Relaxed surfaces of Ni4Co9Si13Y26PdI25 (R3)

Miller indices refer to the conventional cell with roughly a = 14.7 Å, c = 34.8 Å. A slab's termination, or an adsorbate's site, needn't be the most stable one. Unless it was free, the lattice is the bulk crystal's, which may come from another functional.

A (0001) slab (9 Co, 25 I, 4 Ni, 1 Pd, 13 Si and 26 Y atoms, net moment 2.4 μB), relaxed in RPBE with the first 26 atoms held:
78
Lattice="14.713 0 0 -7.3565 12.7418 0 0 0 23.2294" pbc="T T F"
Si 8.495 0.333 11.604
Co 10.757 0.958 11.605
Si 4.533 1.335 11.59
Co 6.796 1.954 11.595
Si 0.565 2.306 11.602
Co 2.808 2.947 11.605
Si 11.29 3.258 11.59
Co -1.149 3.886 11.604
Si 7.356 4.247 11.605
Co 9.623 4.908 11.595
Si 3.398 5.219 11.604
Co 5.651 5.88 11.595
Si -0.575 6.177 11.604
Ni 1.691 6.865 11.603
Si 10.177 7.19 11.604
Ni -2.256 7.845 11.603
Si 6.246 8.149 11.59
Co 8.505 8.837 11.605
Si 2.295 9.156 11.604
Co 4.566 9.803 11.604
Si -1.72 10.151 11.604
Ni 0.566 10.773 11.603
Si -5.642 11.099 11.602
Co -3.417 11.794 11.604
Si 5.077 12.078 11.602
Ni 0 0 11.917
I 10.759 0.984 7.62
I 6.786 1.963 7.611
I 2.829 2.932 7.62
I -1.144 3.907 7.616
I 9.62 4.895 7.611
I 5.663 5.884 7.611
I 8.481 8.826 7.62
I 4.544 9.798 7.616
I -3.401 11.779 7.616
I 0 0 7.679
I 1.697 6.857 7.659
I -2.267 7.844 7.659
I 0.57 10.783 7.659
Y 2.25 0.653 9.797
Y 13.022 1.622 9.797
Y 9.043 2.606 9.766
Y 5.091 3.607 9.766
Y 1.117 4.536 9.761
Y -2.839 5.524 9.771
Y 7.935 6.529 9.766
Y 3.992 7.521 9.771
Y 0 8.495 9.769
Y -3.987 9.506 9.761
Y 6.797 10.467 9.797
Y 2.869 11.441 9.761
Y -1.153 12.438 9.771
Y 9.041 2.605 13.436
Y 5.092 3.609 13.436
Y 1.121 4.55 13.448
Y -2.839 5.527 13.43
Y 7.936 6.527 13.436
Y 3.989 7.519 13.43
Y 0 8.495 13.439
Y -3.977 9.496 13.448
Y 2.856 11.438 13.448
Y -1.15 12.437 13.43
Y 2.363 0.69 13.458
Y 12.934 1.701 13.458
Y 6.773 10.351 13.458
Pd 0 0 14.77
I 10.77 0.965 15.636
I 6.784 1.961 15.591
I 2.807 2.932 15.636
I -1.123 3.891 15.635
I 9.623 4.895 15.591
I 5.662 5.886 15.591
I 1.705 6.869 15.553
I -2.261 7.831 15.553
I 8.492 8.845 15.636
I 4.548 9.824 15.635
I 0.556 10.784 15.553
I -3.425 11.769 15.635

A (0001) slab with H added as an adsorbate (9 Co, 1 H, 25 I, 4 Ni, 1 Pd, 13 Si and 26 Y atoms, net moment 3.4 μB), relaxed in RPBE with the first 52 atoms held:
79
Lattice="14.713 0 0 -7.3565 12.7418 0 0 0 23.2294" pbc="T T F"
I 0 0 6.428
I 10.759 0.984 6.369
I 6.786 1.963 6.36
I 2.829 2.932 6.369
I -1.144 3.907 6.365
I 9.62 4.895 6.36
I 5.663 5.884 6.36
I 1.697 6.857 6.408
I -2.267 7.843 6.408
I 8.481 8.826 6.369
I 4.545 9.797 6.365
I 0.57 10.783 6.408
I -3.401 11.779 6.365
Y 2.25 0.653 8.546
Y 13.022 1.622 8.546
Y 9.043 2.606 8.516
Y 5.092 3.607 8.516
Y 1.117 4.536 8.51
Y -2.839 5.524 8.521
Y 7.935 6.529 8.516
Y 3.992 7.521 8.521
Y 0 8.495 8.518
Y -3.986 9.506 8.51
Y 6.797 10.467 8.546
Y 2.869 11.441 8.51
Y -1.153 12.438 8.521
Si 4.533 1.335 10.34
Co 6.796 1.954 10.345
Si 11.29 3.258 10.34
Co 9.623 4.908 10.345
Co 5.651 5.88 10.345
Si 6.246 8.149 10.34
Si 8.495 0.333 10.354
Co 10.757 0.958 10.355
Si 0.565 2.306 10.352
Co 2.808 2.947 10.355
Co -1.149 3.886 10.354
Si 7.356 4.247 10.355
Si 3.398 5.219 10.354
Si -0.575 6.177 10.354
Ni 1.691 6.865 10.353
Si 10.177 7.19 10.354
Ni -2.256 7.845 10.353
Co 8.505 8.837 10.355
Si 2.295 9.156 10.354
Co 4.566 9.803 10.354
Si -1.72 10.151 10.354
Ni 0.566 10.773 10.353
Si -5.642 11.099 10.352
Co -3.417 11.794 10.354
Si 5.077 12.078 10.352
Ni 0 0 10.667
H 8.504 8.761 11.886
Y 2.373 0.684 12.201
Y 12.929 1.705 12.2
Y 9.041 2.606 12.183
Y 5.093 3.606 12.183
Y 1.119 4.549 12.193
Y -2.845 5.536 12.175
Y 7.939 6.536 12.213
Y 3.994 7.516 12.174
Y -0.001 8.494 12.18
Y -3.988 9.488 12.23
Y 6.782 10.328 12.243
Y 2.855 11.44 12.194
Y -1.142 12.436 12.177
Pd 0.003 -0.001 13.502
I 6.787 1.96 14.338
I 9.623 4.892 14.343
I 5.661 5.879 14.342
I 1.708 6.866 14.293
I -2.251 7.83 14.307
I 0.559 10.783 14.298
I 10.774 0.965 14.383
I 2.803 2.926 14.38
I -1.123 3.888 14.378
I 4.538 9.823 14.383
I -3.409 11.775 14.382
I 8.487 8.88 14.567

A (0001) slab with H added as an adsorbate (9 Co, 1 H, 25 I, 4 Ni, 1 Pd, 13 Si and 26 Y atoms, net moment 2.5 μB), relaxed in RPBE with the first 52 atoms held:
79
Lattice="14.713 0 0 -7.3565 12.7418 0 0 0 23.2294" pbc="T T F"
I 10.77 0.966 6.343
I 2.808 2.932 6.343
I -1.123 3.891 6.343
I 8.492 8.844 6.343
I 4.548 9.824 6.343
I -3.425 11.769 6.343
I 6.784 1.961 6.388
I 9.623 4.895 6.388
I 5.662 5.886 6.388
I 1.705 6.869 6.426
I -2.261 7.831 6.426
I 0.556 10.784 6.426
Pd 0 0 7.222
Y 2.366 0.691 8.523
Y 12.932 1.703 8.523
Y 9.041 2.606 8.543
Y 5.093 3.609 8.543
Y 1.121 4.55 8.531
Y -2.84 5.528 8.549
Y 7.936 6.527 8.543
Y 3.989 7.519 8.549
Y 0 8.495 8.54
Y -3.977 9.496 8.531
Y 6.772 10.347 8.523
Y 2.856 11.438 8.531
Y -1.15 12.437 8.549
Ni 0 0 10.062
Si 8.495 0.333 10.376
Co 10.757 0.958 10.374
Si 4.533 1.335 10.389
Co 6.796 1.954 10.385
Si 0.565 2.306 10.377
Co 2.808 2.947 10.374
Si 11.29 3.258 10.389
Co -1.149 3.886 10.376
Si 7.356 4.247 10.375
Co 9.623 4.908 10.385
Si 3.398 5.219 10.376
Co 5.651 5.88 10.385
Si -0.575 6.177 10.376
Ni 1.691 6.865 10.376
Si 10.177 7.19 10.376
Ni -2.256 7.845 10.376
Si 6.246 8.149 10.389
Co 8.505 8.837 10.374
Si 2.295 9.156 10.376
Co 4.566 9.803 10.376
Si -1.72 10.151 10.376
Ni 0.566 10.773 10.376
Si -5.642 11.099 10.377
Co -3.417 11.794 10.376
Si 5.077 12.078 10.377
Y 2.23 0.61 12.213
Y 13.019 1.627 12.18
Y 9.042 2.606 12.207
Y 5.088 3.604 12.204
Y 1.115 4.537 12.213
Y -2.843 5.534 12.198
Y 7.934 6.535 12.209
Y 3.991 7.522 12.199
Y -0.004 8.497 12.197
Y -4.025 9.548 12.241
Y 6.844 10.487 12.214
H -5.721 11.176 12.151
Y 2.874 11.443 12.214
Y -1.154 12.441 12.203
I 14.675 0.037 14.341
I 2.825 2.933 14.346
I 1.695 6.859 14.31
I -2.274 7.855 14.303
I 0.571 10.784 14.309
I 10.748 0.989 14.354
I 6.785 1.969 14.359
I -1.151 3.922 14.355
I 9.618 4.897 14.357
I 5.658 5.882 14.357
I 8.472 8.81 14.389
I 4.545 9.799 14.35
I -3.382 11.792 14.39

A (0001) slab with H added as an adsorbate (9 Co, 1 H, 25 I, 4 Ni, 1 Pd, 13 Si and 26 Y atoms, net moment 2.8 μB), relaxed in RPBE with the first 52 atoms held:
79
Lattice="14.713 0 0 -7.3565 12.7418 0 0 0 23.2294" pbc="T T F"
I 0 0 6.428
I 10.759 0.984 6.369
I 6.786 1.963 6.36
I 2.829 2.932 6.369
I -1.144 3.907 6.365
I 9.62 4.895 6.36
I 5.663 5.884 6.36
I 1.697 6.857 6.408
I -2.267 7.843 6.408
I 8.481 8.826 6.369
I 4.545 9.797 6.365
I 0.57 10.783 6.408
I -3.401 11.779 6.365
Y 2.25 0.653 8.546
Y 13.022 1.622 8.546
Y 9.043 2.606 8.516
Y 5.092 3.607 8.516
Y 1.117 4.536 8.51
Y -2.839 5.524 8.521
Y 7.935 6.529 8.516
Y 3.992 7.521 8.521
Y 0 8.495 8.518
Y -3.986 9.506 8.51
Y 6.797 10.467 8.546
Y 2.869 11.441 8.51
Y -1.153 12.438 8.521
Si 4.533 1.335 10.34
Co 6.796 1.954 10.345
Si 11.29 3.258 10.34
Co 9.623 4.908 10.345
Co 5.651 5.88 10.345
Si 6.246 8.149 10.34
Si 8.495 0.333 10.354
Co 10.757 0.958 10.355
Si 0.565 2.306 10.352
Co 2.808 2.947 10.355
Co -1.149 3.886 10.354
Si 7.356 4.247 10.355
Si 3.398 5.219 10.354
Si -0.575 6.177 10.354
Ni 1.691 6.865 10.353
Si 10.177 7.19 10.354
Ni -2.256 7.845 10.353
Co 8.505 8.837 10.355
Si 2.295 9.156 10.354
Co 4.566 9.803 10.354
Si -1.72 10.151 10.354
Ni 0.566 10.773 10.353
Si -5.642 11.099 10.352
Co -3.417 11.794 10.354
Si 5.077 12.078 10.352
Ni 0 0 10.667
Y 2.381 0.697 12.238
Y 12.919 1.713 12.239
Y 9.038 2.605 12.182
Y 5.094 3.612 12.182
Y 1.12 4.553 12.192
Y -2.842 5.533 12.174
Y 7.938 6.524 12.182
Y 3.986 7.514 12.174
Y 0 8.495 12.179
Y -3.973 9.495 12.192
Y 6.77 10.332 12.238
Y 2.853 11.435 12.191
Y -1.144 12.437 12.174
Pd 0 0 13.427
I 6.778 1.963 14.333
I 9.624 4.888 14.333
I 5.668 5.89 14.333
I 1.702 6.869 14.294
I -2.259 7.834 14.294
I 0.557 10.781 14.294
I 10.743 0.963 14.373
I 2.819 2.956 14.373
I -1.126 3.918 14.37
I 8.507 8.822 14.372
I 4.527 9.807 14.37
I -3.401 11.758 14.37
H 14.71 0.001 15.045
